Relaxed crystal structures

Y2NiIr (P21/m), relaxed in r2SCAN:
{"group": "P2_1/m", "cell": {"a": 5.628, "b": 4.047, "c": 7.805, "beta": 110.33}, "sites": [["Y", "2e", 0.2123, 0.25, 0.4316], ["Y", "2e", 0.215, 0.25, 0.9252], ["Ni", "2e", 0.6466, 0.25, 0.7887], ["Ir", "2e", 0.642, 0.25, 0.284]]}

Y3FeNi (C2/m), relaxed in r2SCAN:
{"group": "C2/m", "cell": {"a": 13.498, "b": 3.792, "c": 9.827, "beta": 110.7}, "sites": [["Y", "4i", 0.1373, 0, 1.0021], ["Y", "4i", 0.3867, 0, 0.3221], ["Y", "4i", 0.1338, 0, 0.3749], ["Fe", "4i", 0.532, 0, 0.1311], ["Ni", "4i", 0.7287, 0, 0.2441]]}

Y6FeNi (P21/m), relaxed in r2SCAN:
{"group": "P2_1/m", "cell": {"a": 7.053, "b": 9.551, "c": 6.395, "beta": 89.66}, "sites": [["Y", "2e", 0.0482, 0.25, 0.8771], ["Y", "2e", 0.5295, 0.25, 0.6425], ["Y", "4f", 0.1772, 0.0597, 0.3263], ["Y", "4f", 0.6767, 0.0689, 0.1795], ["Fe", "2e", 0.8891, 0.25, 0.4663], ["Ni", "2e", 0.3892, 0.25, 0.0519]]}

Y3FeNi (C2/m), relaxed in r2SCAN:
{"group": "C2/m", "cell": {"a": 13.188, "b": 4.002, "c": 9.566, "beta": 111.45}, "sites": [["Y", "4i", 0.131, 0, 0.9942], ["Y", "4i", 0.3923, 0, 0.318], ["Y", "4i", 0.1345, 0, 0.3762], ["Ni", "4i", 0.5362, 0, 0.1389], ["Fe", "4i", 0.7268, 0, 0.2352]]}

Y6Co3Ni (Cm), relaxed in r2SCAN:
{"group": "Cm", "cell": {"a": 13.394, "b": 3.684, "c": 9.734, "beta": 106.63}, "sites": [["Y", "2a", 0.135, 0, 0.998], ["Y", "2a", 0.8748, 0, 0.0037], ["Y", "2a", 0.3951, 0, 0.3256], ["Y", "2a", 0.6011, 0, 0.6776], ["Y", "2a", 0.138, 0, 0.369], ["Y", "2a", 0.8572, 0, 0.6381], ["Co", "2a", 0.5393, 0, 0.1496], ["Co", "2a", 0.4693, 0, 0.8536], ["Co", "2a", 0.7341, 0, 0.2295], ["Ni", "2a", 0.2615, 0, 0.7722]]}

Y3FeNi (C2/m), relaxed in LDA:
{"group": "C2/m", "cell": {"a": 12.87, "b": 3.856, "c": 9.021, "beta": 111.54}, "sites": [["Y", "4i", 0.1306, 0, 0.9892], ["Y", "4i", 0.3879, 0, 0.3239], ["Y", "4i", 0.1254, 0, 0.3631], ["Fe", "4i", 0.5314, 0, 0.1319], ["Ni", "4i", 0.7312, 0, 0.234]]}

YFe (R-3m), relaxed in r2SCAN:
{"group": "R-3m", "cell": {"a": 4.053, "c": 19.909}, "sites": [["Y", "6c", 0, 0, 0.0903], ["Fe", "6c", 0, 0, 0.3258]]}

Y6Fe3Ni (Cm), relaxed in r2SCAN:
{"group": "Cm", "cell": {"a": 13.514, "b": 3.835, "c": 9.838, "beta": 110.15}, "sites": [["Y", "2a", 0.135, 0, 0.999], ["Y", "2a", 0.8619, 0, 0.0035], ["Y", "2a", 0.3906, 0, 0.3298], ["Y", "2a", 0.6131, 0, 0.682], ["Y", "2a", 0.1348, 0, 0.3818], ["Y", "2a", 0.8654, 0, 0.6327], ["Fe", "2a", 0.5343, 0, 0.1423], ["Fe", "2a", 0.4675, 0, 0.8751], ["Fe", "2a", 0.7207, 0, 0.2329], ["Ni", "2a", 0.2704, 0, 0.7612]]}

Y6Fe3Ni (R-3m), relaxed in r2SCAN:
{"group": "R-3m", "cell": {"a": 7.674, "c": 29.968}, "sites": [["Y", "6c", 0, 0, 0.0652], ["Y", "18h", 0.5004, 0.4996, 0.0656], ["Y", "3b", 0, 0, 0.5], ["Y", "9d", 0.5, 0, 0.5], ["Fe", "18h", 0.1666, 0.8334, -0.0012], ["Ni", "6c", 0, 0, 0.3352]]}

Y6Fe3Ni (Cm), relaxed in r2SCAN:
{"group": "Cm", "cell": {"a": 13.367, "b": 3.988, "c": 9.592, "beta": 111.17}, "sites": [["Y", "2a", 0.133, 0, 0.996], ["Y", "2a", 0.8647, 0, 0.0089], ["Y", "2a", 0.3868, 0, 0.3237], ["Y", "2a", 0.6053, 0, 0.6851], ["Y", "2a", 0.1291, 0, 0.3779], ["Y", "2a", 0.863, 0, 0.6327], ["Fe", "2a", 0.5371, 0, 0.1361], ["Ni", "2a", 0.4629, 0, 0.8579], ["Fe", "2a", 0.7217, 0, 0.2405], ["Fe", "2a", 0.2706, 0, 0.7775]]}

Y6Fe3Ni (Amm2), relaxed in r2SCAN:
{"group": "Amm2", "cell": {"a": 4.368, "b": 10.301, "c": 10.471}, "sites": [["Y", "4d", 0, 0.2572, 0.25], ["Y", "4e", 0.5, 0.1729, -0.0005], ["Y", "2b", 0.5, 0, 0.3232], ["Y", "2b", 0.5, 0, 0.6701], ["Fe", "4d", 0, 0.11, 0.4972], ["Fe", "2a", 0, 0, 0.1061], ["Ni", "2a", 0, 0, 0.8866]]}

Y9Fe4Ni2 (P-1), relaxed in r2SCAN:
{"group": "P-1", "cell": {"a": 7.206, "b": 7.567, "c": 7.27, "alpha": 72.63, "beta": 73.28, "gamma": 74.9}, "sites": [["Y", "1a", 0, 0, 0], ["Y", "2i", 0.1995, 0.2085, 0.2237], ["Y", "2i", 0.1704, 0.3783, 0.6659], ["Y", "2i", 0.3829, 0.6589, 0.171], ["Y", "2i", 0.6703, 0.1694, 0.3924], ["Ni", "2i", 0.0395, 0.8673, 0.4059], ["Fe", "2i", 0.8718, 0.4237, 0.0334], ["Fe", "2i", 0.4243, 0.031, 0.8688]]}
